Relaxed structures from a DFT study of W(NtBu)2(NMe2)2 adsorbed on bare α-quartz SiO2(0001), closed by siloxane bridges

They can include metastable forms and reference structures, such as a clean host or a free molecule. Learned potentials proposed many of the starting structures, and made any amorphous part.

A slab (C12H44N4O77Si35W), relaxed in r2SCAN+rVV10 with the first 56 atoms held:
173
Lattice="12.8783 0 0 -6.4392 11.153 0 0 0 32" pbc="T T F"
O 4.898 0.035 5
H 0.004 0.703 5.009
O 0.299 1.628 5
H 8.283 2.296 5.009
O 8.578 3.221 5
H 3.683 3.89 5.009
O 3.978 4.815 5
H -0.916 5.483 5.009
O -0.621 6.408 5
H 7.363 7.076 5.009
O 7.658 8.001 5
H 2.764 8.669 5.009
O 3.058 9.595 5
H -1.836 10.263 5.009
H 6.634 0.006 5.192
H 2.035 1.599 5.192
H 10.314 3.192 5.192
H 5.714 4.786 5.192
H 1.115 6.379 5.192
H -3.485 7.972 5.192
H 4.794 9.565 5.192
O 7.541 0.274 5.441
O 2.942 1.867 5.441
O -1.658 3.46 5.441
O 6.621 5.053 5.441
O 2.022 6.647 5.441
O -2.578 8.24 5.441
O 5.701 9.833 5.441
Si 4.106 0.968 6.098
Si -0.493 2.562 6.098
Si 7.786 4.155 6.098
Si 3.187 5.748 6.098
Si -1.413 7.341 6.098
Si 6.866 8.935 6.098
Si 2.267 10.528 6.098
O 9.677 0.513 6.697
O 5.077 2.107 6.697
O 0.478 3.7 6.697
O 8.757 5.293 6.697
O 4.157 6.887 6.697
O -0.442 8.48 6.697
O -5.042 10.073 6.697
O -0.869 1.538 7.291
O 7.41 3.131 7.291
O 2.81 4.724 7.291
O -1.789 6.317 7.291
O 6.49 7.911 7.291
O 1.891 9.504 7.291
O -2.709 11.097 7.291
Si 10.744 0.739 7.89
Si 6.144 2.333 7.89
Si 1.545 3.926 7.89
Si -3.054 5.519 7.89
Si 5.224 7.113 7.89
Si 0.625 8.706 7.89
Si -3.974 10.299 7.89
O 6.547 0.881 8.457
O 1.949 2.473 8.452
O 10.223 4.067 8.459
O 5.621 5.66 8.458
O 1.022 7.253 8.457
O -3.569 8.848 8.458
O 4.7 10.437 8.452
O 10.158 1.574 9.136
O 5.549 3.166 9.132
O 0.954 4.759 9.134
O -3.646 6.355 9.133
O 4.627 7.945 9.132
O 0.039 9.542 9.135
O -4.564 11.135 9.134
Si 1.864 1.484 9.716
Si 10.143 3.075 9.721
Si 5.537 4.666 9.718
Si 0.941 6.259 9.718
Si -3.656 7.855 9.719
Si 4.614 9.446 9.714
Si 0.025 11.042 9.719
O 7.704 0.248 10.693
O 0.55 1.597 10.661
O 3.106 1.842 10.687
O 8.831 3.176 10.672
O -1.493 3.434 10.692
O 4.228 4.77 10.672
O 6.783 5.016 10.686
O -0.371 6.363 10.668
O 2.187 6.613 10.686
O 7.907 7.968 10.663
O -2.415 8.203 10.695
O 3.302 9.553 10.665
O 5.858 9.8 10.681
O -1.289 11.146 10.665
Si 7.827 0.32 12.309
Si 0.507 1.435 12.285
Si 3.23 1.912 12.303
Si 8.787 3.026 12.298
Si -1.366 3.505 12.307
Si 4.188 4.618 12.297
Si 6.912 5.097 12.301
Si -0.414 6.212 12.293
Si 2.315 6.692 12.3
Si 7.862 7.809 12.288
Si -2.291 8.282 12.311
Si 3.265 9.402 12.29
Si 5.988 9.877 12.295
Si -1.334 10.989 12.289
O 8.858 1.475 12.717
O 4.262 3.066 12.714
O -0.335 4.662 12.713
O 7.946 6.255 12.689
O 3.343 7.851 12.706
O -1.257 9.439 12.705
O -5.854 11.033 12.682
O 3.753 0.489 12.841
O 6.513 8.461 12.847
O 6.372 0.595 12.938
O -0.838 2.087 12.854
O 1.776 2.191 12.932
O 7.439 3.682 12.855
O 10.058 3.783 12.938
O 2.842 5.277 12.858
O 5.46 5.376 12.936
O -1.758 6.867 12.861
O 0.859 6.975 12.926
O -3.746 8.565 12.935
O 1.918 10.056 12.855
O 4.536 10.162 12.928
H 0.392 9.036 14.844
H -4.212 10.617 14.809
H -3.322 5.877 14.917
H 7.863 7.789 15.286
H 4.21 0.981 15.399
H 8.352 4.665 15.392
H 0.171 6.706 15.438
H 1.111 0.685 15.452
H 6.65 6.534 15.633
C -4.717 10.969 15.709
C 9.116 5.352 15.765
C 0.202 9.325 15.885
H -0.309 10.287 15.895
H 3.063 2.188 16.009
C 7.418 7.177 16.072
H -5.374 10.175 16.068
C 3.655 1.31 16.279
H 9.899 4.766 16.251
H 1.178 9.445 16.377
C 0.006 7.003 16.483
N -0.601 8.319 16.556
C 2.746 0.182 16.786
C 8.508 6.349 16.759
H 6.944 7.848 16.791
H -0.632 6.257 16.955
H 0.982 6.99 16.988
H 4.373 1.595 17.051
N -2.871 10.201 17.101
N -3.327 7.211 17.235
W -2.274 8.598 17.544
H 7.111 4.93 17.624
H 1.4 1.508 17.86
C 7.914 5.594 17.954
C 2.022 0.632 18.061
H 8.682 4.991 18.442
H -5.053 10.981 18.433
H 7.51 6.298 18.683
H 2.745 0.887 18.838
N -1.961 8.6 19.482
H -1.235 10.571 19.458
H -2.686 6.675 19.876
C -1.432 9.766 20.165
C -2.26 7.524 20.406
H -0.493 9.525 20.681
H -1.353 7.192 20.929
H -2.142 10.134 20.919
H -2.976 7.855 21.171

A slab (C12H44N4O77Si35W), relaxed in r2SCAN+rVV10 with the first 56 atoms held:
173
Lattice="12.8783 0 0 -6.4392 11.153 0 0 0 32" pbc="T T F"
O 4.898 0.035 5
H 0.004 0.703 5.009
O 0.299 1.628 5
H 8.283 2.296 5.009
O 8.578 3.221 5
H 3.683 3.89 5.009
O 3.978 4.815 5
H -0.916 5.483 5.009
O -0.621 6.408 5
H 7.363 7.076 5.009
O 7.658 8.001 5
H 2.764 8.669 5.009
O 3.058 9.595 5
H -1.836 10.263 5.009
H 6.634 0.006 5.192
H 2.035 1.599 5.192
H 10.314 3.192 5.192
H 5.714 4.786 5.192
H 1.115 6.379 5.192
H -3.485 7.972 5.192
H 4.794 9.565 5.192
O 7.541 0.274 5.441
O 2.942 1.867 5.441
O -1.658 3.46 5.441
O 6.621 5.053 5.441
O 2.022 6.647 5.441
O -2.578 8.24 5.441
O 5.701 9.833 5.441
Si 4.106 0.968 6.098
Si -0.493 2.562 6.098
Si 7.786 4.155 6.098
Si 3.187 5.748 6.098
Si -1.413 7.341 6.098
Si 6.866 8.935 6.098
Si 2.267 10.528 6.098
O 9.677 0.513 6.697
O 5.077 2.107 6.697
O 0.478 3.7 6.697
O 8.757 5.293 6.697
O 4.157 6.887 6.697
O -0.442 8.48 6.697
O -5.042 10.073 6.697
O -0.869 1.538 7.291
O 7.41 3.131 7.291
O 2.81 4.724 7.291
O -1.789 6.317 7.291
O 6.49 7.911 7.291
O 1.891 9.504 7.291
O -2.709 11.097 7.291
Si 10.744 0.739 7.89
Si 6.144 2.333 7.89
Si 1.545 3.926 7.89
Si -3.054 5.519 7.89
Si 5.224 7.113 7.89
Si 0.625 8.706 7.89
Si -3.974 10.299 7.89
O 6.546 0.881 8.456
O 1.946 2.474 8.459
O 10.223 4.067 8.46
O 5.621 5.659 8.455
O 1.019 7.253 8.46
O -3.568 8.847 8.452
O 4.71 10.44 8.453
O 10.157 1.574 9.136
O 5.546 3.165 9.13
O 0.949 4.76 9.132
O -3.649 6.354 9.131
O 4.637 7.949 9.135
O 0.037 9.543 9.134
O -4.562 11.134 9.136
Si 1.864 1.481 9.72
Si 10.144 3.074 9.722
Si 5.538 4.664 9.714
Si 0.937 6.259 9.72
Si -3.657 7.855 9.713
Si 4.626 9.45 9.717
Si 0.023 11.043 9.719
O 7.705 0.25 10.689
O 0.552 1.584 10.67
O 3.106 1.839 10.693
O 8.834 3.175 10.675
O -1.491 3.433 10.691
O 4.229 4.771 10.668
O 6.786 5.008 10.681
O -0.367 6.365 10.68
O 2.186 6.611 10.684
O 7.905 7.972 10.654
O -2.411 8.199 10.684
O 3.312 9.563 10.662
O 5.867 9.807 10.691
O -1.29 11.15 10.668
Si 7.832 0.318 12.304
Si 0.509 1.432 12.295
Si 3.233 1.913 12.308
Si 8.791 3.024 12.3
Si -1.365 3.508 12.306
Si 4.193 4.621 12.293
Si 6.917 5.095 12.294
Si -0.406 6.216 12.308
Si 2.318 6.692 12.298
Si 7.867 7.809 12.278
Si -2.286 8.283 12.299
Si 3.271 9.402 12.286
Si 5.993 9.878 12.306
Si -1.332 10.995 12.293
O 8.863 1.473 12.717
O 4.264 3.07 12.713
O -0.331 4.662 12.714
O 7.952 6.254 12.673
O 3.358 7.847 12.684
O -1.255 9.441 12.698
O -5.855 11.034 12.714
O 1.921 10.051 12.844
O 3.761 0.496 12.857
O 6.378 0.599 12.934
O -0.839 2.088 12.853
O 1.778 2.192 12.938
O 7.444 3.683 12.858
O 10.061 3.785 12.94
O 2.848 5.279 12.854
O 5.466 5.38 12.929
O -1.755 6.873 12.863
O 0.869 6.975 12.939
O 6.522 8.459 12.852
O -3.743 8.569 12.919
O 4.539 10.158 12.936
H 1.324 4.309 14.864
H -3.411 6.362 14.963
H 0.234 9.287 14.957
H -0.842 3.442 15.236
H 2.465 8.092 15.164
H 7.864 6.897 15.511
H -2.459 8.709 15.474
H 0.956 10.773 15.603
C 8.818 6.47 15.832
H 3.193 9.589 15.777
C 1.394 4.633 15.91
C 0.46 9.837 15.872
H 2.012 5.528 15.959
H -4.091 9.209 15.959
C 2.671 8.672 16.064
H 8.63 5.476 16.244
C -0.816 3.765 16.285
C -3.157 8.763 16.311
N 0.072 4.9 16.448
H -0.477 10.072 16.377
H 1.898 3.83 16.468
H -1.829 4.022 16.593
H 3.327 8.085 16.71
C 1.356 8.995 16.784
H -0.479 2.903 16.879
C -3.397 7.365 16.886
N 0.713 7.755 17.112
H -2.721 9.411 17.074
N -2.15 6.766 17.268
W -0.425 6.468 17.524
H 7.623 7.91 17.868
H 2.152 10.703 17.866
C -4.294 7.46 18.126
C 1.645 9.759 18.081
H 8.401 6.466 18.539
H 0.712 9.974 18.605
H 2.28 9.164 18.739
H -3.815 8.071 18.893
N -0.22 6.108 19.441
H 1.841 6.51 19.423
H -2.237 5.701 19.834
C 1.057 6.223 20.122
C -1.285 5.746 20.357
H 1.341 5.269 20.587
H -1.092 4.768 20.818
H 1.008 6.979 20.918
H -1.365 6.481 21.17

A slab (C12H44N4O77Si35W), relaxed in r2SCAN+rVV10 with the first 56 atoms held:
173
Lattice="12.8783 0 0 -6.4392 11.153 0 0 0 32" pbc="T T F"
O 4.898 0.035 5
H 0.004 0.703 5.009
O 0.299 1.628 5
H 8.283 2.296 5.009
O 8.578 3.221 5
H 3.683 3.89 5.009
O 3.978 4.815 5
H -0.916 5.483 5.009
O -0.621 6.408 5
H 7.363 7.076 5.009
O 7.658 8.001 5
H 2.764 8.669 5.009
O 3.058 9.595 5
H -1.836 10.263 5.009
H 6.634 0.006 5.192
H 2.035 1.599 5.192
H 10.314 3.192 5.192
H 5.714 4.786 5.192
H 1.115 6.379 5.192
H -3.485 7.972 5.192
H 4.794 9.565 5.192
O 7.541 0.274 5.441
O 2.942 1.867 5.441
O -1.658 3.46 5.441
O 6.621 5.053 5.441
O 2.022 6.647 5.441
O -2.578 8.24 5.441
O 5.701 9.833 5.441
Si 4.106 0.968 6.098
Si -0.493 2.562 6.098
Si 7.786 4.155 6.098
Si 3.187 5.748 6.098
Si -1.413 7.341 6.098
Si 6.866 8.935 6.098
Si 2.267 10.528 6.098
O 9.677 0.513 6.697
O 5.077 2.107 6.697
O 0.478 3.7 6.697
O 8.757 5.293 6.697
O 4.157 6.887 6.697
O -0.442 8.48 6.697
O -5.042 10.073 6.697
O -0.869 1.538 7.291
O 7.41 3.131 7.291
O 2.81 4.724 7.291
O -1.789 6.317 7.291
O 6.49 7.911 7.291
O 1.891 9.504 7.291
O -2.709 11.097 7.291
Si 10.744 0.739 7.89
Si 6.144 2.333 7.89
Si 1.545 3.926 7.89
Si -3.054 5.519 7.89
Si 5.224 7.113 7.89
Si 0.625 8.706 7.89
Si -3.974 10.299 7.89
O 6.545 0.881 8.457
O 1.94 2.472 8.456
O 10.226 4.067 8.457
O 5.626 5.66 8.452
O 1.024 7.253 8.457
O -3.57 8.847 8.455
O 4.705 10.44 8.46
O 10.153 1.575 9.133
O 5.549 3.167 9.132
O 0.958 4.761 9.136
O -3.645 6.354 9.134
O 4.638 7.948 9.136
O 0.032 9.54 9.133
O -4.567 11.132 9.133
Si 1.859 1.479 9.718
Si 10.141 3.075 9.718
Si 5.539 4.668 9.714
Si 0.942 6.262 9.72
Si -3.656 7.855 9.717
Si 4.624 9.448 9.722
Si 0.022 11.04 9.717
O 7.706 0.237 10.686
O 0.55 1.582 10.672
O 3.103 1.836 10.684
O 8.828 3.184 10.666
O -1.493 3.428 10.689
O 4.225 4.783 10.66
O 6.783 5.016 10.684
O -0.37 6.364 10.67
O 2.183 6.624 10.691
O 7.908 7.967 10.663
O -2.414 8.208 10.69
O 3.313 9.55 10.673
O 5.865 9.807 10.694
O -1.291 11.144 10.665
Si 7.832 0.315 12.301
Si 0.51 1.433 12.297
Si 3.234 1.913 12.299
Si 8.783 3.027 12.291
Si -1.368 3.504 12.304
Si 4.185 4.624 12.284
Si 6.91 5.094 12.299
Si -0.413 6.212 12.295
Si 2.31 6.693 12.306
Si 7.866 7.807 12.286
Si -2.288 8.285 12.306
Si 3.268 9.398 12.297
Si 5.991 9.879 12.309
Si -1.333 10.992 12.291
O 8.865 1.474 12.696
O 4.269 3.07 12.687
O -0.338 4.661 12.712
O 7.946 6.252 12.689
O 3.343 7.846 12.715
O -1.257 9.441 12.709
O -5.856 11.035 12.717
O 3.757 0.493 12.846
O 2.836 5.273 12.849
O 6.378 0.599 12.928
O -0.837 2.09 12.856
O 1.782 2.192 12.936
O 7.435 3.679 12.854
O 10.055 3.784 12.931
O 5.456 5.385 12.924
O -1.76 6.868 12.856
O 0.857 6.971 12.938
O 6.52 8.459 12.854
O -3.743 8.56 12.936
O 1.919 10.052 12.854
O 4.538 10.155 12.942
H 9.495 5.833 14.832
H 10.192 1.954 14.956
H 5.48 2.222 14.97
H 7.287 6.769 15.23
H 7.902 0.841 15.333
H 4.559 4.606 15.282
H 3.922 1.538 15.482
H 11.026 0.53 15.588
H 2.995 3.874 15.704
C 4.89 1.907 15.831
C 10.557 1.477 15.865
C 9.58 5.587 15.898
H 2.35 10.548 15.868
H -2.695 4.686 15.997
C 3.954 4.218 16.102
C 8.346 0.34 16.195
H 5.415 1.087 16.324
H 11.312 2.124 16.317
C 7.405 6.535 16.297
H -2.771 6.418 16.388
N 8.268 5.383 16.484
H 6.415 6.349 16.713
C 9.398 1.244 16.841
C 4.702 3.075 16.802
H 3.769 5.035 16.802
H 7.824 7.427 16.785
H 7.547 0.124 16.906
N 8.823 2.518 17.173
N 5.978 3.57 17.23
W 7.698 3.83 17.544
H 2.927 2.239 17.732
H 3.928 10.772 17.909
C 3.911 2.609 18.03
C 9.925 0.594 18.126
H 4.447 1.809 18.542
H 10.687 1.226 18.587
H 3.773 3.435 18.73
H 9.111 0.459 18.841
N 7.845 4.182 19.469
H 9.867 3.624 19.563
H 5.844 4.73 19.759
C 9.078 3.998 20.213
C 6.765 4.63 20.327
H 9.414 4.944 20.658
H 7.001 5.602 20.783
H 8.933 3.279 21.032
H 6.597 3.916 21.146

A slab (C12H44N4O77Si35W), relaxed in r2SCAN+rVV10 with the first 56 atoms held:
173
Lattice="12.8783 0 0 -6.4392 11.153 0 0 0 32" pbc="T T F"
O 4.898 0.035 5
H 0.004 0.703 5.009
O 0.299 1.628 5
H 8.283 2.296 5.009
O 8.578 3.221 5
H 3.683 3.89 5.009
O 3.978 4.815 5
H -0.916 5.483 5.009
O -0.621 6.408 5
H 7.363 7.076 5.009
O 7.658 8.001 5
H 2.764 8.669 5.009
O 3.058 9.595 5
H -1.836 10.263 5.009
H 6.634 0.006 5.192
H 2.035 1.599 5.192
H 10.314 3.192 5.192
H 5.714 4.786 5.192
H 1.115 6.379 5.192
H -3.485 7.972 5.192
H 4.794 9.565 5.192
O 7.541 0.274 5.441
O 2.942 1.867 5.441
O -1.658 3.46 5.441
O 6.621 5.053 5.441
O 2.022 6.647 5.441
O -2.578 8.24 5.441
O 5.701 9.833 5.441
Si 4.106 0.968 6.098
Si -0.493 2.562 6.098
Si 7.786 4.155 6.098
Si 3.187 5.748 6.098
Si -1.413 7.341 6.098
Si 6.866 8.935 6.098
Si 2.267 10.528 6.098
O 9.677 0.513 6.697
O 5.077 2.107 6.697
O 0.478 3.7 6.697
O 8.757 5.293 6.697
O 4.157 6.887 6.697
O -0.442 8.48 6.697
O -5.042 10.073 6.697
O -0.869 1.538 7.291
O 7.41 3.131 7.291
O 2.81 4.724 7.291
O -1.789 6.317 7.291
O 6.49 7.911 7.291
O 1.891 9.504 7.291
O -2.709 11.097 7.291
Si 10.744 0.739 7.89
Si 6.144 2.333 7.89
Si 1.545 3.926 7.89
Si -3.054 5.519 7.89
Si 5.224 7.113 7.89
Si 0.625 8.706 7.89
Si -3.974 10.299 7.89
O 6.542 0.88 8.457
O 1.946 2.474 8.458
O 10.227 4.066 8.454
O 5.622 5.661 8.459
O 1.027 7.254 8.455
O -3.574 8.845 8.454
O 4.699 10.438 8.456
O 10.154 1.575 9.134
O 5.555 3.168 9.134
O 0.954 4.76 9.133
O -3.642 6.353 9.135
O 4.636 7.948 9.135
O 0.029 9.539 9.132
O -4.562 11.134 9.135
Si 1.864 1.481 9.72
Si 10.142 3.076 9.716
Si 5.54 4.668 9.72
Si 0.942 6.261 9.716
Si -3.655 7.854 9.717
Si 4.62 9.449 9.72
Si 0.018 11.039 9.717
O 7.704 0.233 10.686
O 0.552 1.587 10.67
O 3.107 1.836 10.692
O 8.828 3.189 10.663
O -1.494 3.429 10.689
O 4.228 4.771 10.67
O 6.782 5.024 10.692
O -0.375 6.364 10.659
O 2.187 6.615 10.686
O 7.91 7.956 10.665
O -2.414 8.214 10.688
O 3.312 9.55 10.676
O 5.865 9.816 10.684
O -1.292 11.147 10.67
Si 7.832 0.315 12.3
Si 0.51 1.434 12.295
Si 3.233 1.912 12.308
Si 8.785 3.03 12.287
Si -1.368 3.506 12.304
Si 4.184 4.62 12.296
Si 6.908 5.098 12.307
Si -0.418 6.215 12.283
Si 2.31 6.691 12.302
Si 7.865 7.804 12.289
Si -2.29 8.287 12.304
Si 3.269 9.398 12.303
Si 5.992 9.881 12.299
Si -1.332 10.993 12.295
O 8.866 1.475 12.688
O 4.263 3.069 12.712
O -0.339 4.665 12.707
O 7.94 6.254 12.712
O 3.342 7.845 12.711
O -1.257 9.441 12.707
O -5.854 11.035 12.71
O -1.766 6.867 12.848
O 6.513 8.458 12.834
O 3.762 0.496 12.859
O 6.38 0.599 12.933
O -0.836 2.092 12.855
O 1.779 2.191 12.938
O 7.439 3.681 12.855
O 10.056 3.782 12.935
O 2.834 5.274 12.854
O 5.454 5.378 12.937
O 0.852 6.978 12.916
O -3.745 8.565 12.934
O 1.922 10.056 12.86
O 4.541 10.158 12.939
H 10.445 1.189 14.787
H 5.127 7.646 14.931
H 0.556 8.852 14.908
H 8.061 1.163 15.27
H 6.692 9.683 15.289
H 2.405 7.1 15.351
H -0.701 7.704 15.402
H 6.413 6.596 15.551
H 1.112 5.941 15.734
C 5.555 7.213 15.836
C 0.005 8.456 15.762
C 10.644 1.082 15.86
H -4.939 8.58 15.894
H 11.588 0.553 15.984
C 1.772 6.707 16.149
C 7.075 9.184 16.18
H -0.559 9.272 16.22
C 8.288 1.02 16.335
H 10.752 2.092 16.281
H 4.805 6.569 16.297
N 9.568 0.359 16.511
H 7.485 0.432 16.778
H 8.289 2.014 16.805
C 0.97 7.845 16.786
C 5.982 8.312 16.812
H 2.421 6.244 16.895
H -5.476 9.951 16.885
N 4.869 9.159 17.134
N 1.858 8.875 17.243
W 3.299 9.854 17.549
H -0.509 6.526 17.675
H 7.368 7.036 17.897
C 0.18 7.314 17.988
C 6.51 7.68 18.106
H -0.399 8.118 18.447
H 5.728 7.079 18.574
H 0.86 6.906 18.738
H 6.817 8.455 18.81
N 3.298 10.218 19.477
H 5.317 10.797 19.473
H 1.316 9.654 19.852
C 4.486 10.684 20.168
C 2.183 10.037 20.386
H 10.744 0.503 20.648
H 1.908 10.985 20.866
H 4.786 9.976 20.953
H 2.444 9.329 21.185

The free adsorbate (C12H30N4W), relaxed in r2SCAN+rVV10:
47
C12H30N4W
W 0.634 -0.096 0.312
C -1.896 -3.23 0.648
C -1.446 -2.344 -0.52
C -2.626 -1.512 -1.026
C -0.9 -3.218 -1.655
N -0.392 -1.488 -0.057
H -2.266 -2.613 1.469
H -1.059 -3.827 1.015
H -2.693 -3.906 0.332
H -2.31 -0.875 -1.853
H -3.436 -2.16 -1.372
H -3.006 -0.874 -0.227
H -0.06 -3.818 -1.302
H -0.553 -2.592 -2.479
H -1.674 -3.892 -2.029
C -1.363 3.302 0.654
C -0.725 2.637 -0.572
C -1.817 2.193 -1.55
C 0.222 3.625 -1.265
N 0.044 1.509 -0.133
H -2.018 2.594 1.165
H -0.592 3.624 1.355
H -1.951 4.173 0.357
H -1.371 1.686 -2.407
H -2.502 1.501 -1.06
H -2.386 3.054 -1.909
H 1.01 3.938 -0.579
H -0.323 4.511 -1.598
H 0.686 3.156 -2.134
C 1.284 1.079 3.006
N 0.89 -0.101 2.259
C 0.716 -1.25 3.126
H 2.245 0.921 3.514
H 1.384 1.938 2.343
H 0.538 1.32 3.776
H 1.655 -1.508 3.633
H 0.383 -2.112 2.553
H -0.03 -1.039 3.905
C 2.888 -1.657 -0.945
N 2.328 -0.352 -0.65
C 3.169 0.718 -1.15
H 2.225 -2.447 -0.595
H 3.865 -1.786 -0.461
H 3.035 -1.781 -2.027
H 2.716 1.687 -0.949
H 3.317 0.621 -2.235
H 4.162 0.692 -0.681
